Relaxed point defects in Ni2Co3O8 (C2/m)

Each is one defect in a periodic cell, named by the atoms that it adds and removes. Nearby atoms may have rearranged, and its site needn't be the most stable one. Unless it was free, the lattice is the bulk crystal's, which may come from another functional.

One O vacancy (Co24Ni16O63, net moment 2.3 μB), relaxed in r2SCAN:
103
Lattice="-9.0752 -5.5645 -0.1069 9.0752 -5.5645 0.1069 -10.3186 22.2579 9.376" pbc="T T T"
Ni -2.632 -5.564 0.238
Ni 1.913 -8.347 0.279
Ni 6.458 -5.564 0.339
Ni 1.913 -2.782 0.279
O -5.749 -4.067 0.645
O -5.736 -1.503 0.63
O -1.2 -6.846 0.711
O -1.2 -4.283 0.711
O 3.339 -4.061 0.737
O -1.186 -1.283 0.705
O -1.186 1.283 0.705
O 3.326 -1.498 0.752
O -8.361 -2.782 1.618
O -3.786 -2.776 1.604
O -3.872 -5.564 1.687
O 0.745 -5.564 1.685
O 0.714 -2.782 1.725
O 5.289 -2.788 1.711
O -3.833 0 1.655
O 0.775 0 1.686
Co -4.809 -4.149 2.279
Co -9.366 -1.405 2.26
Co -4.839 -1.372 2.291
Co -4.839 1.372 2.291
Co -0.291 -4.159 2.367
Co -0.279 -1.398 2.358
Co 4.266 -1.415 2.386
Co -0.279 1.398 2.358
O -5.838 0 2.939
O -1.281 -2.776 3.02
O -1.329 0 3.028
O -5.879 2.787 2.955
O -1.281 2.776 3.02
O -1.34 5.564 3.037
O 3.197 2.778 3.062
O -8.468 1.267 3.923
O -13.024 4.051 3.851
O -3.974 4.07 3.942
O -8.454 4.321 3.94
O -8.454 6.808 3.94
O -3.974 7.059 3.942
O -3.949 1.513 3.958
O 0.607 4.298 4.03
Ni -2.526 2.79 4.432
Ni -2.526 8.339 4.432
Ni -7.162 5.564 4.502
Ni 2.012 5.564 4.495
Co -9.707 5.564 4.629
Co -5.166 2.789 4.655
Co -0.616 5.564 4.733
Co -5.166 8.34 4.655
Ni -12.33 5.564 4.856
Ni -7.796 2.79 4.954
Ni -3.256 5.564 4.969
Ni -7.796 8.339 4.954
O -10.914 6.842 5.332
O -6.357 4.108 5.358
O -1.825 4.287 5.436
O -1.825 6.842 5.436
O -6.357 7.021 5.358
O -6.351 9.628 5.378
O -1.839 9.851 5.439
O 2.724 7.066 5.485
O -13.497 8.354 6.241
O -8.992 5.564 6.334
O -4.422 8.339 6.347
O -13.52 11.129 6.297
O -8.966 11.129 6.323
O -9.014 8.341 6.355
O -4.452 11.129 6.4
O -9.014 13.917 6.355
Co -14.525 9.757 6.934
Co -5.449 6.936 7.041
Co -10.025 6.968 7.001
Co -10.012 9.723 6.996
Co -5.451 9.75 7.036
Co -10.012 12.535 6.996
Co -5.451 12.508 7.036
Co -0.95 9.725 7.108
O -11.017 13.908 7.637
O -6.5 8.345 7.711
O -11.051 11.129 7.678
O -6.451 11.129 7.683
O -6.5 13.913 7.711
O -1.942 13.915 7.744
O -11.067 16.693 7.684
O -6.448 16.693 7.693
O -13.632 12.643 8.596
O -13.636 15.184 8.6
O -9.109 9.851 8.651
O -9.109 12.407 8.651
O -4.561 12.638 8.707
O -4.557 15.179 8.703
O -9.117 15.417 8.657
O -9.117 17.97 8.657
Ni -16.752 16.693 8.991
Ni -12.218 13.913 9.08
Ni -7.684 16.693 9.107
Ni -12.218 19.474 9.08
Co -14.846 13.91 9.302
Co -10.303 11.129 9.367
Co -5.771 13.912 9.409
Co -10.319 16.693 9.372
